Relaxed structures: amorphous SiO2/HfO2 with an oxide layer of 75% Nb and 25% U

Each slab has the added oxide between SiO2 below and HfO2 above. Learned potentials melted, quenched and relaxed it. DFT then relaxed only its middle, for up to 12 steps.

A slab (Hf24Nb6O117Si24U2), relaxed in r2SCAN:
173
Lattice="10.5 0 0 0 10.5 0 0 0 30" pbc="T T F"
O 1.002 2.716 5.324
O 2.278 7.878 5.346
O 2.104 0.169 5.387
O 9.487 4.816 5.442
O 1.642 5.239 5.453
O 3.65 2.209 5.59
O 10.461 9.365 5.649
Si 2.14 1.703 5.939
Si 0.465 4.179 5.867
Si 1.547 9.244 5.928
O 4.192 6.049 6.032
O 9.032 7.354 6.032
O 7.857 9.764 5.995
O 6.905 5.936 6.09
Si 2.596 6.413 6.051
O 5.622 3.816 6.188
Si 8.516 5.862 6.303
O 6.033 1.217 6.361
Si 4.952 2.414 6.537
Si 9.152 8.893 6.46
Si 5.515 5.344 6.704
Si 6.982 0.121 7.063
O 0.287 3.91 7.457
O 1.738 9.137 7.532
O 2.01 1.713 7.575
O 2.138 6.531 7.606
O 8.753 5.523 7.867
O 6.092 9.52 7.893
O 8.085 0.843 8.047
O 4.447 2.524 8.088
O 9.304 9.105 8.096
O 5.449 5.414 8.34
Si 2.284 7.912 8.428
O 3.814 0.083 8.455
Si 3.244 1.565 8.617
Si 9.769 4.477 8.557
O 3.886 8.082 8.677
Si 4.805 9.402 8.864
Si 9.025 10.409 9
O 10.407 0.658 9.312
O 9.039 3.355 9.442
O 0.17 5.366 9.62
Si 5.371 4.92 9.878
O 1.615 8.034 9.889
O 2.405 1.788 9.985
O 6.396 3.685 9.996
O 6.199 1.1 10.343
O 3.894 4.38 10.319
O 5.487 9.22 10.339
O 8.201 9.906 10.34
Si 0.925 1.221 10.449
Si 6.681 10.162 10.909
O 5.788 6.015 11.02
Si 6.442 2.511 11.09
Si 9.225 3.155 11.055
O 0.084 2.337 11.248
Si 0.279 5.351 11.23
O 3.086 6.496 11.448
Si 1.948 7.618 11.42
O 1.245 10.499 11.415
O 7.958 2.426 11.683
O 1.566 4.497 11.719
Si 3.15 4.894 11.671
O 9.453 4.609 11.775
O 0.46 6.892 11.83
O 5.377 2.654 12.251
O 7.541 7.15 12.499
O 2.397 8.645 12.533
O 6.807 10.055 12.538
Si 6.228 6.14 12.592
O 4.342 0.173 12.719
Nb 2.486 0.086 12.912
O 2.25 2.044 12.933
O 3.731 4.431 13.102
O 6.561 4.713 13.251
U 9.094 8.173 13.297
O 9.892 0.353 13.386
O 5.192 6.848 13.615
Si 5.673 0.046 13.665
Nb 5.461 3.309 14.11
O 9.543 6.479 14.189
O 6.035 1.458 14.347
Nb 2.168 3.299 14.329
O 0.309 8.537 14.341
O 1.36 5.055 14.645
O 2.004 10.441 14.64
O 8.346 9.06 14.746
O 5.325 9.44 14.775
U 10.304 0.371 15.168
O 3.815 3.092 15.2
Nb 0.822 6.777 15.195
Hf 4.521 7.73 15.205
O 0.928 2.385 15.293
O 2.575 7.465 15.316
O 8.668 1.46 15.716
O 6.499 3.663 15.662
Hf 7.862 2.817 16.864
O 0.137 6.915 16.851
O 0.18 10.497 16.948
O 5.093 7.06 16.962
O 5.731 0.291 17.29
O 9.202 4.106 17.428
O 6.705 2.533 18.502
O 9.122 1.716 18.59
O 3.826 5.266 18.65
O 3.927 8.845 18.598
O 9.207 8.874 18.709
O 4.131 1.808 18.828
O 1.185 1.851 18.772
O 0.909 5.294 18.816
O 6.332 5.394 18.752
O 6.35 8.622 18.838
O 1.223 8.868 18.774
Nb 5.076 10.425 18.832
Hf 10.407 3.466 18.912
Nb 5.084 7.032 18.86
Hf 0.026 7.248 18.866
Hf 10.374 0.076 19.049
Hf 5.014 3.64 19.096
O 8.884 6.836 20.045
Hf 7.764 1.851 20.171
Hf 2.412 5.298 20.212
Hf 2.568 8.844 20.249
Hf 7.801 8.779 20.172
Hf 2.564 1.803 20.259
O 8.878 3.693 20.256
Hf 7.611 5.315 20.296
O 3.696 7.064 20.3
O 6.364 0.213 20.403
O 3.616 0.043 20.49
O 8.863 0.094 20.497
O 3.607 3.602 20.549
O 1.104 0.086 20.706
O 1.109 3.577 20.71
O 6.305 3.576 20.728
O 6.36 7.029 20.709
O 1.147 7.095 20.666
O 7.495 1.832 22.338
O 7.498 5.339 22.341
O 7.497 8.831 22.345
O 2.248 1.836 22.35
O 2.252 5.334 22.357
O 2.249 8.829 22.35
O 4.969 1.825 22.538
O 10.224 1.835 22.54
O 4.974 5.328 22.547
O 10.225 5.331 22.544
O 4.972 8.825 22.545
O 10.223 8.833 22.538
Hf 0.84 0.082 22.83
Hf 6.086 0.077 22.828
Hf 0.842 3.583 22.839
Hf 6.085 3.577 22.822
Hf 0.843 7.082 22.835
Hf 6.091 7.078 22.832
Hf 3.504 1.824 23.935
Hf 8.752 1.831 23.924
Hf 3.507 5.325 23.94
Hf 8.752 5.331 23.927
Hf 3.504 8.823 23.936
Hf 8.755 8.832 23.927
O 2.213 0.081 24.302
O 7.46 0.087 24.296
O 2.212 3.576 24.314
O 7.46 3.584 24.29
O 2.212 7.084 24.312
O 7.462 7.083 24.306
O 4.655 0.074 24.36
O 9.901 0.082 24.353
O 4.656 3.571 24.358
O 9.9 3.58 24.36
O 4.656 7.073 24.363
O 9.902 7.084 24.354

A slab (Hf24Nb6O117Si24U2), relaxed in r2SCAN:
173
Lattice="10.5 0 0 0 10.5 0 0 0 30" pbc="T T F"
O 3.56 4.599 5.138
O 1.228 3.155 5.341
O 6.222 5.467 5.392
O 5.62 2.829 5.464
O 1.014 5.761 5.491
O 0.452 0.403 5.735
O 6.392 0.08 5.849
Si 5.069 4.354 5.784
Si 2.032 4.522 5.79
O 8.871 6.285 5.806
O 6.923 8.059 5.913
O 0.21 8.219 5.996
Si 7.275 6.494 6.147
Si 0.953 1.858 6.302
Si 10.4 6.647 6.292
Si 6.131 1.59 6.416
Si 7.186 9.444 6.728
Si 10.399 9.663 6.668
O 8.786 9.761 6.838
O 2.431 1.623 6.911
O 7.603 1.926 6.975
O 10.278 2.245 7.356
O 4.848 4.446 7.391
O 2.263 4.556 7.402
O 5.017 1.381 7.569
O 8.531 4.134 7.731
O 7.056 6.276 7.739
Si 8.781 2.547 7.863
O 0.083 6.417 7.902
Si 3.51 1.493 8.103
O 0.661 9.747 8.114
O 6.623 9.384 8.263
Si 3.548 4.322 8.36
Si 7.683 5.137 8.669
O 3.064 0.186 8.913
O 3.448 2.837 9.008
O 8.659 2.182 9.405
Si 10.221 6.427 9.444
Si 1.604 10.104 9.373
O 3.681 5.315 9.624
O 6.655 4.499 9.735
O 8.82 5.685 9.693
Si 6.574 9.424 9.863
O 9.932 7.908 10.007
O 0.642 0.589 10.241
O 0.881 5.779 10.335
O 7.263 0.265 10.394
O 1.963 8.89 10.384
O 7.378 8.153 10.457
O 5.087 9.288 10.48
Si 8.044 1.61 10.775
Si 3.974 5.432 11.228
Si 8.823 8.142 11.168
Si 6.635 4.122 11.334
O 6.93 2.544 11.446
O 4.524 6.925 11.486
Si 10.345 0.241 11.62
O 5.107 4.408 11.746
O 9.247 9.562 11.741
O 9.322 1.486 11.778
Si 4.739 8.47 11.839
Si 1.172 5.878 11.933
Si 1.892 8.872 12.022
O 2.618 5.171 12.091
O 7.725 4.807 12.315
O 8.803 7.133 12.4
O 1.274 7.433 12.432
O 3.404 9.043 12.557
O 1.037 10.153 12.583
O 10.444 5.154 12.708
O 5.923 8.706 12.929
Si 8.911 5.652 13.026
O 9.429 2.351 14.171
O 4.561 5.1 14.619
O 8.733 5.683 14.635
Nb 6.528 9.328 14.61
O 6.814 0.608 14.779
O 8.152 8.708 14.96
U 8.411 2.03 15.605
O 2.191 6.246 15.563
O 6.996 3.312 15.661
O 9.582 0.256 15.859
Nb 3.589 4.858 16.003
O 10.366 7.625 16.102
O 5.557 8.633 16.11
O 2.102 3.583 16.305
O 9.762 3.799 16.497
Hf 9.141 5.846 16.522
O 2.672 8.868 16.621
Nb 9.324 9.153 16.745
O 4.737 3.548 16.963
U 1.81 7.389 17.145
O 8.128 7.496 17.293
O 7.494 5.06 17.456
Nb 0.762 3.409 17.586
O 3.734 6.115 17.578
Nb 6.426 3.597 17.705
O 0.569 5.733 17.703
O 7.745 9.89 17.746
O 0.604 1.633 17.793
O 7.61 2.04 17.75
Hf 6.391 8.325 17.831
O 0.06 9.355 18.137
O 10.094 3.866 19.25
O 5.641 9.736 19.238
O 2.176 4.329 19.309
O 5.64 4.428 19.315
O 5.574 7.155 19.302
Hf 7.413 0.604 19.449
Hf 0.751 0.39 19.523
O 2.478 1.642 19.539
O 5.693 1.823 19.452
O 2.494 9.639 19.463
O 9.545 6.613 19.622
O 2.13 6.878 19.556
O 9.321 1.179 19.71
Hf 4.047 5.659 19.664
Hf 4.07 0.396 19.955
Nb 0.558 5.547 19.964
O 7.745 9.275 20.48
O 0.397 9.313 20.893
Hf 9.34 2.861 20.971
Hf 2.346 3.018 21.035
Hf 5.906 3.155 21.038
O 7.715 3.977 20.951
Hf 9.237 8.004 21.037
Hf 5.865 8.227 21.012
Hf 2.286 8.326 21.03
O 4.028 4.211 21.171
O 7.429 1.518 21.417
O 0.686 1.62 21.402
O 0.586 4.251 21.415
O 4.071 6.893 21.373
O 4.137 9.428 21.355
O 4.073 1.666 21.532
O 0.635 6.855 21.54
O 7.489 7.014 21.566
O 2.313 2.779 23.14
O 5.816 2.783 23.137
O 9.307 2.786 23.141
O 2.329 8.028 23.133
O 5.823 8.032 23.133
O 9.315 8.033 23.139
O 2.318 0.253 23.329
O 5.822 0.257 23.328
O 9.32 0.256 23.331
O 2.321 5.501 23.332
O 5.822 5.504 23.335
O 9.321 5.507 23.342
Hf 0.569 1.369 23.622
Hf 4.07 1.37 23.617
Hf 7.57 1.375 23.62
Hf 0.574 6.617 23.622
Hf 4.073 6.62 23.619
Hf 7.57 6.623 23.625
Hf 2.319 4.033 24.725
Hf 5.818 4.033 24.725
Hf 9.317 4.034 24.729
Hf 2.324 9.281 24.718
Hf 5.822 9.285 24.717
Hf 9.321 9.286 24.722
O 0.563 2.737 25.095
O 4.068 2.739 25.092
O 7.562 2.741 25.098
O 0.578 7.988 25.089
O 4.077 7.99 25.09
O 7.567 7.992 25.097
O 0.571 10.428 25.148
O 4.071 10.432 25.142
O 7.573 10.435 25.145
O 0.573 5.179 25.155
O 4.067 5.183 25.15
O 7.568 5.184 25.154

A slab (Hf24Nb6O117Si24U2), relaxed in r2SCAN:
173
Lattice="10.5 0 0 0 10.5 0 0 0 30" pbc="T T F"
O 8.038 7.598 5.246
O 1.297 8.131 5.332
O 9.515 9.741 5.269
O 1.614 5.299 5.449
O 1.598 0.231 5.496
O 8.597 4.931 5.632
O 2.584 2.646 5.746
O 6.602 9.758 5.725
Si 0.568 9.525 5.829
Si 8.099 9.102 5.876
O 4.185 0.449 6.207
O 0.085 3.268 6.244
Si 8.619 6.443 6.21
Si 1.216 6.733 6.172
Si 2.69 1.112 6.329
Si 1.607 3.85 6.254
O 10.165 6.702 6.612
Si 9.147 3.828 6.707
O 7.977 2.748 6.873
Si 5.559 10.349 6.865
O 2.138 6.81 7.507
O 8.351 9.051 7.488
O 0.426 9.484 7.456
O 6.371 1.012 7.612
O 7.773 6.522 7.583
O 2.039 4.202 7.772
O 2.243 1.185 7.898
O 9.152 0.88 8.073
Si 7.746 1.691 8.069
O 5.19 9.317 8.097
O 9.245 4.48 8.216
Si 9.56 9.828 8.243
Si 2.451 5.575 8.52
O 6.657 4.666 8.843
Si 8.066 5.465 8.763
O 4.051 5.562 8.766
Si 2.495 0.826 9.449
Si 4.952 9.711 9.641
O 4.06 0.558 9.702
O 7.56 1.919 9.68
Si 5.292 5.074 9.732
O 1.547 5.376 9.818
O 9.6 9.614 9.814
O 1.722 9.952 9.818
O 8.629 6.178 10.135
O 4.117 8.47 10.253
O 6.328 10.124 10.388
O 2.054 1.982 10.485
O 0.432 7.665 10.485
Si 0.489 9.265 10.561
O 4.962 3.788 10.651
O 5.41 6.312 10.815
Si 7.138 0.942 10.923
Si 9.709 6.812 11.201
Si 4.174 7.266 11.327
Si 1.613 5.383 11.424
O 2.842 6.417 11.66
O 8.318 0.334 11.886
O 6.314 1.88 11.92
O 0.103 5.679 11.944
Si 2.358 2.442 12.02
Si 5.261 3.076 12.101
O 1.943 3.982 12.132
O 0.422 9.819 12.062
O 9.053 7.785 12.318
O 3.885 2.323 12.492
O 4.333 8.046 12.728
O 1.547 1.486 13.046
O 6.759 8.722 13.022
O 5.783 4.083 13.255
Si 1.052 0.01 13.398
U 8.556 9.532 13.486
Si 5.476 8.156 13.806
O 2.064 9.42 14.021
O 10.183 0.018 14.296
O 5.718 6.647 14.418
O 7.358 0.39 14.574
O 0.471 7.33 15.105
O 5.197 8.991 15.132
U 6.256 4.916 15.204
O 8.465 8.575 15.389
O 8.406 5.82 15.492
O 6.964 3.423 15.808
O 4.154 4.369 15.831
O 3.083 7.361 15.793
Nb 1.829 8.761 15.835
O 4.521 0.859 15.863
Nb 6.258 0.203 16.083
O 1.811 0.289 16.08
Nb 9.499 7.128 16.152
Hf 4.707 7.813 16.856
O 5.882 6.134 17.105
Nb 3.168 0.849 17.231
O 6.764 1.468 17.248
O 1.928 2.485 17.2
O 0.398 8.78 17.196
Nb 3.094 4.029 17.302
O 1.657 5.341 17.355
O 6.154 9.229 17.388
O 3.169 9.268 17.36
O 4.258 2.46 17.903
O 9.833 6.489 17.99
O 4.204 4.778 18.746
O 4.601 7.574 18.939
O 4.696 0.301 18.99
O 2.114 0.562 19.033
O 9.981 3.865 18.99
Nb 0.71 5.601 19.041
O 10.101 0.554 19.068
Hf 6.015 2.064 19.123
O 6.95 3.962 19.108
Hf 0.831 9.352 19.098
O 7.2 7.463 19.218
O 1.944 3.94 19.333
Hf 5.956 5.786 19.262
O 1.643 7.378 19.254
O 7.22 0.375 19.354
Hf 0.701 2.251 19.457
Hf 6.016 9.208 19.523
O 9.79 8.957 20.337
Hf 8.549 3.93 20.531
Hf 8.716 0.446 20.622
Hf 3.445 0.492 20.646
O 4.549 2.346 20.608
O 9.832 5.797 20.561
Hf 3.277 7.472 20.607
Hf 3.457 4.115 20.665
Hf 8.577 7.376 20.675
O 9.787 2.243 20.913
O 4.638 5.826 20.892
O 4.555 9.189 20.949
O 7.3 2.227 21
O 7.305 5.649 21.05
O 2.029 9.291 20.954
O 2.007 2.114 21.088
O 2.058 5.721 21.065
O 7.357 9.168 21.148
O 3.186 0.459 22.728
O 8.436 0.459 22.732
O 3.184 3.959 22.73
O 8.436 3.959 22.734
O 3.186 7.459 22.726
O 8.438 7.458 22.732
O 0.657 0.459 22.92
O 5.908 0.459 22.924
O 0.656 3.96 22.924
O 5.906 3.957 22.924
O 0.657 7.46 22.923
O 5.91 7.458 22.923
Hf 1.772 2.21 23.211
Hf 7.024 2.209 23.216
Hf 1.771 5.711 23.21
Hf 7.023 5.707 23.214
Hf 1.773 9.209 23.209
Hf 7.024 9.209 23.214
Hf 4.436 0.457 24.314
Hf 9.689 0.458 24.315
Hf 4.435 3.957 24.314
Hf 9.686 3.958 24.318
Hf 4.436 7.458 24.311
Hf 9.687 7.459 24.316
O 0.334 2.207 24.738
O 3.141 2.211 24.686
O 5.583 2.208 24.741
O 8.393 2.211 24.691
O 0.333 5.709 24.739
O 3.14 5.713 24.685
O 5.581 5.707 24.736
O 8.391 5.71 24.69
O 0.335 9.209 24.736
O 3.142 9.212 24.683
O 5.583 9.207 24.736
O 8.392 9.211 24.689

A slab (Hf24Nb6O117Si24U2), relaxed in r2SCAN:
173
Lattice="10.5 0 0 0 10.5 0 0 0 30" pbc="T T F"
O 3.55 8.438 5.189
O 6.117 7.909 5.251
O 8.722 7.001 5.422
O 0.806 8.001 5.384
O 2.307 5.9 5.63
O 5.354 0.035 5.848
Si 2.321 7.546 5.811
O 6.654 5.325 5.892
Si 4.986 8.916 5.876
Si 7.18 6.887 5.981
O 6.625 2.439 6.253
Si 10.06 7.42 6.288
O 7.717 10.283 6.717
Si 6.469 0.862 6.773
O 0.992 3.598 6.824
Si 6.401 3.985 6.834
Si 1.484 5.181 6.879
O 0.138 6.085 7.049
O 9.618 8.591 7.34
O 4.889 4.062 7.404
O 2.421 7.739 7.426
O 7.299 7.582 7.467
O 4.834 8.659 7.482
Si 8.091 9.01 7.704
O 7.447 4.266 8.033
O 2.571 5.163 8.105
Si 1.266 2.675 8.159
O 0.709 1.144 8.272
Si 3.432 8.661 8.276
O 2.777 10.134 8.269
O 6.251 1.048 8.398
O 2.889 2.609 8.35
Si 3.678 4.028 8.47
Si 1.59 0.164 9.24
O 7.711 9.437 9.204
O 0.576 3.414 9.465
Si 7.618 4.987 9.506
O 8.945 5.952 9.499
Si 7.033 0.339 9.645
O 3.543 7.992 9.703
O 0.681 9.464 9.849
O 1.237 6.465 9.864
O 4.245 4.147 9.978
O 8.279 1.275 10.06
O 6.264 5.688 10.148
O 2.238 0.896 10.519
Si 10.209 6.238 10.485
O 7.965 3.837 10.551
Si 2.571 7.063 10.578
O 6.016 0.174 10.883
Si 4.971 5.155 11.039
Si 0.466 3.491 11.101
Si 8.298 2.421 11.196
O 9.872 7.637 11.242
Si 0.482 8.809 11.327
O 3.705 6.194 11.363
O 10.467 4.99 11.483
O 9.834 2.488 11.723
O 1.915 3.157 11.741
O 1.902 8.027 11.723
Si 2.709 1.732 11.825
O 4.312 1.937 11.829
Si 5.731 1.198 12.122
O 7.081 2.122 12.217
O 0.204 9.901 12.449
O 5.383 4.604 12.51
O 4.263 9.117 12.624
O 2.229 0.969 13.159
O 5.633 0.576 13.589
U 3.592 7.808 13.624
O 5.615 6.847 13.738
Si 1.179 10.354 13.697
Si 5.84 5.277 13.983
O 2.771 6.307 14.128
O 1.91 9.095 14.326
O 7.24 4.581 14.423
O 0.17 0.581 14.743
O 4.929 5.005 15.389
O 4.521 9.253 15.435
O 7.493 0.173 15.49
Nb 5.585 0.292 15.452
O 8.817 2.43 15.646
O 4.416 1.79 15.828
O 8.783 6.187 15.76
Nb 9.278 0.586 15.976
Nb 8.365 4.238 16.028
O 9.447 9.105 16.228
O 3.165 7.156 16.631
Nb 4.136 5.644 16.959
Nb 9.473 7.405 16.954
O 2.918 4.065 17.1
O 10.001 4.32 17.1
O 1.375 2.154 17.168
Nb 3.28 2.105 17.329
O 7.067 4.087 17.284
Hf 4.052 8.857 17.448
O 5.651 10.487 17.38
O 0.649 6.98 17.508
O 5.463 7.237 17.536
O 2.855 0.196 17.675
O 9.857 0.697 17.779
Hf 0.949 3.993 18.379
O 8.575 7.192 18.585
O 4.82 2.195 18.748
O 4.761 5.029 18.7
O 2.659 8.536 19.011
U 0.983 0.553 19.108
O 2.339 5.581 19.121
O 7.456 2.049 19.201
Hf 6.353 3.808 19.245
O 5.087 9.12 19.236
O 0.131 9.161 19.168
O 7.575 9.361 19.198
O 2.38 2.324 19.251
Hf 6.504 7.532 19.282
Hf 6.227 0.396 19.352
O 10.423 2.558 19.528
Hf 1.081 7.17 19.524
O 7.087 5.599 19.607
O 10.415 5.267 19.669
Hf 3.723 5.457 20.621
Hf 9.023 9.143 20.647
Hf 8.846 2.046 20.691
Hf 3.759 2.215 20.732
Hf 8.811 5.817 20.676
O 4.905 7.164 20.653
Hf 3.724 8.948 20.707
O 10.14 0.41 20.794
O 4.857 0.458 20.846
O 2.302 0.263 20.878
O 5.066 3.785 20.878
O 10.135 7.443 20.957
O 7.982 3.856 21.091
O 7.629 0.391 21.169
O 2.506 3.868 21.243
O 2.395 7.308 21.188
O 7.626 7.548 21.155
O 3.568 2.13 22.812
O 8.818 2.127 22.811
O 3.569 5.619 22.811
O 8.818 5.624 22.81
O 3.572 9.12 22.806
O 8.824 9.122 22.81
O 1.039 2.122 23.002
O 6.289 2.124 23.005
O 1.04 5.621 23.002
O 6.29 5.622 23.007
O 1.044 9.123 23.009
O 6.295 9.121 22.999
Hf 2.155 0.374 23.291
Hf 7.407 0.374 23.287
Hf 2.159 3.873 23.293
Hf 7.408 3.873 23.293
Hf 2.159 7.371 23.289
Hf 7.41 7.372 23.293
Hf 4.821 2.122 24.398
Hf 10.07 2.123 24.396
Hf 4.821 5.62 24.399
Hf 10.072 5.622 24.396
Hf 4.824 9.12 24.391
Hf 10.071 9.121 24.398
O 0.715 0.374 24.82
O 3.524 0.375 24.762
O 5.965 0.369 24.812
O 8.772 0.376 24.764
O 0.719 3.87 24.819
O 3.525 3.88 24.772
O 5.969 3.869 24.823
O 8.776 3.88 24.769
O 0.721 7.37 24.819
O 3.528 7.373 24.761
O 5.97 7.374 24.819
O 8.778 7.374 24.768

A slab (Hf24Nb6O117Si24U2), relaxed in r2SCAN:
173
Lattice="10.5 0 0 0 10.5 0 0 0 30" pbc="T T F"
O 10.174 3.996 5.277
O 0.719 6.55 5.345
O 10.313 9.225 5.438
O 7.575 3.194 5.579
O 9.475 1.37 5.669
O 2.319 4.42 5.656
O 6.128 1.006 5.755
O 4.923 3.544 5.93
Si 0.816 5 5.91
Si 9.132 2.937 5.986
Si 0.765 8.012 6.049
O 2.261 8.677 6.109
O 4.152 6.164 6.198
Si 10.264 0.127 6.322
Si 6.217 2.586 6.256
O 5.412 8.695 6.332
Si 3.755 4.588 6.429
O 3.888 0.28 6.509
O 1.303 0.606 6.538
Si 5.433 10.312 6.65
Si 2.505 10.096 6.911
Si 4.936 7.294 7.074
O 0.504 5.069 7.508
O 6.242 6.45 7.522
O 9.269 3.171 7.59
O 0.287 7.834 7.593
O 9.679 10.195 7.785
O 6.409 2.52 7.882
O 8.171 8.088 7.943
O 3.454 4.271 7.992
O 6.099 10.469 8.132
Si 9.619 8.668 8.343
Si 9.75 4.507 8.375
O 4.032 7.667 8.379
O 8.523 5.543 8.501
Si 7.463 6.754 8.514
O 2.544 9.824 8.503
Si 6.594 1.3 8.943
O 1.83 2.855 9.441
Si 2.805 4.16 9.44
Si 3.264 8.674 9.391
O 8.02 1.098 9.657
O 1.929 5.501 9.691
O 10.075 4.033 9.898
O 9.87 8.752 9.894
O 6.957 7.112 9.999
O 5.529 1.685 10.138
O 2.23 7.941 10.382
O 4.365 9.314 10.372
Si 0.638 2.967 10.543
O 10.4 1.56 10.78
O 3.693 4.041 10.832
Si 1.633 6.532 10.904
Si 8.857 1.127 11.062
O 0.075 6.708 11.253
Si 6.798 6.875 11.579
Si 5.143 1.395 11.676
Nb 9.613 8.373 11.715
O 6.725 5.256 11.758
O 8.85 10.188 11.789
O 1.344 3.52 11.926
Si 4.859 9.161 11.899
O 3.518 1.192 11.959
O 8.235 2.335 11.979
O 5.522 7.702 12.103
O 5.823 10.457 12.1
Si 2.776 4.307 12.193
O 2.427 5.909 12.206
O 8.097 7.429 12.375
O 5.718 2.578 12.671
Nb 7.353 3.83 12.79
O 0.468 8.753 12.86
O 3.631 9.302 12.984
Si 3.102 0.348 13.34
O 9.029 4.565 13.447
O 3.484 3.895 13.602
O 1.653 0.249 14.015
O 4.074 1.114 14.389
O 6.579 4.269 14.415
O 5.185 6.508 14.777
O 0 6.927 14.782
Hf 0.77 9.043 14.775
U 4.827 2.931 14.936
Nb 9.78 5.284 15.025
O 5.441 9.411 15.027
Nb 4.384 8.117 15.397
O 2.481 8.459 15.528
O 6.186 2 15.639
O 9.553 9.801 15.569
O 0.312 3.906 15.931
O 2.912 2.66 16.144
O 8.334 5.337 16.087
O 7.483 7.767 16.11
Hf 6.353 5.932 16.307
Nb 1.297 2.543 16.813
O 5.262 4.314 16.869
Nb 8.573 8.923 16.905
O 5.049 7.51 17.114
O 4.603 0.553 17.204
O 0.785 0.741 17.279
O 9.918 7.765 17.347
O 7.278 9.58 18.351
O 1.599 3.125 18.514
O 6.602 5.933 18.547
U 5.488 0.688 18.746
O 6.666 2.452 18.686
O 1.63 9.093 18.67
Si 0.715 10.453 18.7
O 9.395 2.703 18.9
O 1.296 5.894 18.92
O 4.115 2.463 18.97
Hf 5.305 4.147 18.99
O 4.068 5.841 19.049
O 9.75 9.757 18.954
O 9.301 5.897 19.095
Hf 5.242 7.492 19.139
O 4.377 9.341 19.125
Hf 0.166 7.533 19.248
Hf 10.499 4.27 19.417
O 1.447 0.721 19.94
Hf 8.023 2.468 20.321
O 6.609 0.588 20.411
Hf 2.712 2.454 20.426
Hf 7.812 5.958 20.396
O 6.797 7.775 20.41
Hf 2.818 9.36 20.436
Hf 8.134 9.547 20.366
O 6.72 4.232 20.482
Hf 2.635 5.866 20.483
O 1.434 4.111 20.823
O 1.544 7.686 20.75
O 9.287 7.806 20.813
O 3.823 0.695 20.906
O 3.98 4.133 20.87
O 4.018 7.621 20.889
O 9.078 0.749 20.955
O 9.184 4.19 20.971
O 2.801 2.453 22.553
O 8.052 2.455 22.558
O 2.792 5.939 22.556
O 8.042 5.939 22.558
O 2.799 9.443 22.555
O 8.051 9.443 22.556
O 0.075 2.445 22.748
O 0.075 9.439 22.744
O 5.326 2.448 22.75
O 0.069 5.941 22.752
O 5.318 5.947 22.757
O 5.321 9.444 22.752
Hf 4.211 0.697 23.04
Hf 9.462 0.692 23.038
Hf 4.205 4.196 23.043
Hf 9.452 4.191 23.044
Hf 4.205 7.694 23.043
Hf 9.457 7.69 23.04
Hf 1.543 2.444 24.136
Hf 6.794 2.447 24.14
Hf 1.538 5.939 24.14
Hf 6.789 5.944 24.143
Hf 1.541 9.44 24.136
Hf 6.792 9.444 24.138
O 2.833 0.696 24.504
O 8.085 0.696 24.505
O 2.829 4.193 24.514
O 8.079 4.195 24.519
O 2.83 7.692 24.511
O 8.082 7.692 24.509
O 0.394 0.69 24.563
O 5.645 0.696 24.566
O 0.388 4.191 24.57
O 5.638 4.195 24.572
O 0.39 7.693 24.568
O 5.64 7.699 24.573
